Relaxed surfaces of CoPt2 (I4/mmm)

Miller indices refer to the conventional cell with roughly a = 2.7 Å, c = 11.4 Å. A slab's termination, or an adsorbate's site, needn't be the most stable one. Unless it was free, the lattice is the bulk crystal's, which may come from another functional.

A (103) slab (4 Co and 8 Pt atoms, net moment 10.9 μB), relaxed in RPBE:
12
Lattice="2.7487 0 0 -1.3743 7.0951 0 0 0 21.0591" pbc="T T F"
Pt 0 1.581 7.198
Pt 0 6.171 7.152
Co 1.374 3.83 7.277
Co 1.374 2.306 9.356
Pt 0 4.574 9.353
Pt 0 0.035 9.517
Pt 0 2.974 11.542
Co 1.374 0.703 11.703
Pt 1.374 5.531 11.706
Co 0 6.274 13.783
Pt 0 1.429 13.861
Pt 1.374 3.933 13.907

A (103) slab with H added as an adsorbate (12 Co, 1 H and 24 Pt atoms, net moment 32.6 μB), relaxed in RPBE with the first 18 atoms held:
37
Lattice="-4.123 7.0951 0 -4.123 -7.0951 0 0 0 21.0591" pbc="T T F"
Pt -4.123 -5.515 5.948
Pt -6.872 -0.924 5.902
Pt -4.123 -0.924 5.902
Pt -1.374 -0.924 5.902
Pt -5.497 1.581 5.948
Pt -2.749 1.581 5.948
Co -5.497 -3.265 6.027
Co -2.749 -3.265 6.027
Co -4.123 3.83 6.027
Pt -4.123 -2.522 8.103
Co -6.872 2.306 8.106
Co -4.123 2.306 8.106
Co -1.374 2.306 8.106
Pt -5.497 4.574 8.103
Pt -2.749 4.574 8.103
Pt -4.123 -7.06 8.267
Pt -5.497 0.035 8.267
Pt -2.749 0.035 8.267
Pt -4.123 -4.124 10.288
Pt -5.504 2.975 10.296
Pt -2.743 2.975 10.296
Pt -4.123 5.525 10.445
Pt -5.495 -1.574 10.459
Pt -2.751 -1.574 10.459
Co -6.871 0.698 10.451
Co -4.123 0.696 10.457
Co -1.375 0.698 10.451
Co -6.887 -0.819 12.523
Co -4.123 -0.802 12.535
Co -1.359 -0.819 12.523
Pt -4.123 -5.685 12.61
Pt -5.501 1.418 12.609
Pt -2.745 1.418 12.609
Pt -4.123 3.919 12.644
Pt -5.539 -3.183 12.705
Pt -2.707 -3.183 12.705
H -4.123 -2.676 13.638

A (103) slab with H added as an adsorbate (12 Co, 1 H and 24 Pt atoms, net moment 32.7 μB), relaxed in RPBE with the first 18 atoms held:
37
Lattice="-4.123 7.0951 0 -4.123 -7.0951 0 0 0 21.0591" pbc="T T F"
Pt -4.123 -5.515 5.948
Pt -6.872 -0.924 5.902
Pt -4.123 -0.924 5.902
Pt -1.374 -0.924 5.902
Pt -5.497 1.581 5.948
Pt -2.749 1.581 5.948
Co -5.497 -3.265 6.027
Co -2.749 -3.265 6.027
Co -4.123 3.83 6.027
Pt -4.123 -2.522 8.103
Co -6.872 2.306 8.106
Co -4.123 2.306 8.106
Co -1.374 2.306 8.106
Pt -5.497 4.574 8.103
Pt -2.749 4.574 8.103
Pt -4.123 -7.06 8.267
Pt -5.497 0.035 8.267
Pt -2.749 0.035 8.267
Pt -4.119 -4.127 10.301
Pt -5.501 2.968 10.301
Pt -2.749 2.957 10.286
Pt -2.749 -1.599 10.447
Co -6.872 0.693 10.45
Pt -5.495 -1.579 10.453
Co -4.123 0.683 10.464
Co -1.374 0.683 10.464
Pt -4.125 5.516 10.453
Co -6.872 -0.84 12.527
Co -4.124 -0.839 12.526
Co -1.374 -0.839 12.526
Pt -4.126 -5.693 12.613
Pt -5.495 1.402 12.613
Pt -2.749 1.411 12.611
Pt -5.51 -3.185 12.657
Pt -4.111 3.91 12.657
Pt -2.749 -3.199 12.752
H -2.749 -3.148 14.315

A (103) slab with H added as an adsorbate (12 Co, 1 H and 24 Pt atoms, net moment 32.6 μB), relaxed in RPBE with the first 18 atoms held:
37
Lattice="-4.123 7.0951 0 -4.123 -7.0951 0 0 0 21.0591" pbc="T T F"
Pt -4.123 -5.515 5.948
Pt -6.872 -0.924 5.902
Pt -4.123 -0.924 5.902
Pt -1.374 -0.924 5.902
Pt -5.497 1.581 5.948
Pt -2.749 1.581 5.948
Co -5.497 -3.265 6.027
Co -2.749 -3.265 6.027
Co -4.123 3.83 6.027
Pt -4.123 -2.522 8.103
Co -6.872 2.306 8.106
Co -4.123 2.306 8.106
Co -1.374 2.306 8.106
Pt -5.497 4.574 8.103
Pt -2.749 4.574 8.103
Pt -4.123 -7.06 8.267
Pt -5.497 0.035 8.267
Pt -2.749 0.035 8.267
Pt -4.124 -4.131 10.285
Pt -5.496 2.964 10.285
Pt -2.749 2.961 10.304
Co -6.872 0.694 10.448
Pt -5.495 -1.57 10.453
Pt -2.749 -1.573 10.454
Co -4.119 0.695 10.451
Co -1.378 0.695 10.451
Pt -4.125 5.525 10.453
Co -6.872 -0.835 12.528
Co -4.136 -0.847 12.546
Co -1.361 -0.847 12.546
Pt -4.111 -5.679 12.604
Pt -5.495 -3.175 12.647
Pt -2.749 -3.196 12.643
Pt -5.509 1.416 12.604
Pt -4.125 3.92 12.647
Pt -2.749 1.457 12.661
H -2.749 -0.017 13.539

A (103) slab with CO added as an adsorbate (1 C, 12 Co, 1 O and 24 Pt atoms, net moment 31.2 μB), relaxed in RPBE with the first 18 atoms held:
38
Lattice="-4.123 7.0951 0 -4.123 -7.0951 0 0 0 21.0591" pbc="T T F"
Pt -4.123 -5.515 5.948
Pt -6.872 -0.924 5.902
Pt -4.123 -0.924 5.902
Pt -1.374 -0.924 5.902
Pt -5.497 1.581 5.948
Pt -2.749 1.581 5.948
Co -5.497 -3.265 6.027
Co -2.749 -3.265 6.027
Co -4.123 3.83 6.027
Pt -4.123 -2.522 8.103
Co -6.872 2.306 8.106
Co -4.123 2.306 8.106
Co -1.374 2.306 8.106
Pt -5.497 4.574 8.103
Pt -2.749 4.574 8.103
Pt -4.123 -7.06 8.267
Pt -5.497 0.035 8.267
Pt -2.749 0.035 8.267
Pt -4.124 -4.115 10.282
Pt -5.501 2.982 10.292
Pt -2.746 2.982 10.292
Co -6.87 0.704 10.438
Co -4.123 0.731 10.404
Co -1.377 0.704 10.438
Pt -5.484 -1.549 10.47
Pt -2.763 -1.549 10.47
Pt -4.124 5.531 10.451
Co -6.892 -0.824 12.527
Co -1.355 -0.823 12.528
Pt -4.124 -5.67 12.598
Pt -5.504 -3.189 12.647
Pt -2.743 -3.189 12.647
Pt -5.496 1.437 12.587
Pt -2.751 1.437 12.587
Co -4.124 -0.862 12.683
Pt -4.124 3.939 12.655
C -4.125 -0.752 14.424
O -4.126 -0.71 15.584

A (103) slab with CO added as an adsorbate (1 C, 12 Co, 1 O and 24 Pt atoms, net moment 32.5 μB), relaxed in RPBE with the first 18 atoms held:
38
Lattice="-4.123 7.0951 0 -4.123 -7.0951 0 0 0 21.0591" pbc="T T F"
Pt -4.123 -5.515 5.948
Pt -6.872 -0.924 5.902
Pt -4.123 -0.924 5.902
Pt -1.374 -0.924 5.902
Pt -5.497 1.581 5.948
Pt -2.749 1.581 5.948
Co -5.497 -3.265 6.027
Co -2.749 -3.265 6.027
Co -4.123 3.83 6.027
Pt -4.123 -2.522 8.103
Co -6.872 2.306 8.106
Co -4.123 2.306 8.106
Co -1.374 2.306 8.106
Pt -5.497 4.574 8.103
Pt -2.749 4.574 8.103
Pt -4.123 -7.06 8.267
Pt -5.497 0.035 8.267
Pt -2.749 0.035 8.267
Pt -4.123 -4.134 10.283
Pt -5.507 2.98 10.306
Pt -2.739 2.98 10.305
Co -6.858 0.696 10.445
Co -1.387 0.696 10.445
Pt -4.123 5.527 10.445
Pt -5.492 -1.596 10.459
Pt -2.753 -1.596 10.459
Co -4.123 0.69 10.456
Co -6.877 -0.826 12.521
Co -4.123 -0.781 12.513
Co -1.367 -0.826 12.521
Pt -4.122 -5.722 12.594
Pt -5.5 1.42 12.604
Pt -2.745 1.42 12.603
Pt -4.122 3.922 12.643
Pt -5.52 -3.177 12.807
Pt -2.723 -3.178 12.807
C -4.12 -3.028 14.261
O -4.122 -2.916 15.439

A (103) slab with CO added as an adsorbate (1 C, 12 Co, 1 O and 24 Pt atoms, net moment 31.8 μB), relaxed in RPBE with the first 18 atoms held:
38
Lattice="-4.123 7.0951 0 -4.123 -7.0951 0 0 0 21.0591" pbc="T T F"
Pt -4.123 -5.515 5.948
Pt -6.872 -0.924 5.902
Pt -4.123 -0.924 5.902
Pt -1.374 -0.924 5.902
Pt -5.497 1.581 5.948
Pt -2.749 1.581 5.948
Co -5.497 -3.265 6.027
Co -2.749 -3.265 6.027
Co -4.123 3.83 6.027
Pt -4.123 -2.522 8.103
Co -6.872 2.306 8.106
Co -4.123 2.306 8.106
Co -1.374 2.306 8.106
Pt -5.497 4.574 8.103
Pt -2.749 4.574 8.103
Pt -4.123 -7.06 8.267
Pt -5.497 0.035 8.267
Pt -2.749 0.035 8.267
Pt -4.12 -4.113 10.293
Pt -5.5 2.982 10.293
Pt -2.749 2.987 10.281
Pt -2.749 -1.57 10.448
Co -6.872 0.705 10.44
Co -4.11 0.714 10.43
Co -1.388 0.714 10.43
Pt -5.485 -1.552 10.471
Pt -4.136 5.544 10.471
Co -6.872 -0.825 12.536
Pt -4.123 -5.687 12.597
Pt -5.525 -3.177 12.649
Co -4.088 -0.823 12.601
Co -1.409 -0.823 12.601
Pt -5.497 1.408 12.597
Pt -2.749 1.467 12.59
Pt -4.096 3.918 12.649
Pt -2.749 -3.212 12.729
C -2.749 -1.599 13.962
O -2.749 -1.445 15.144
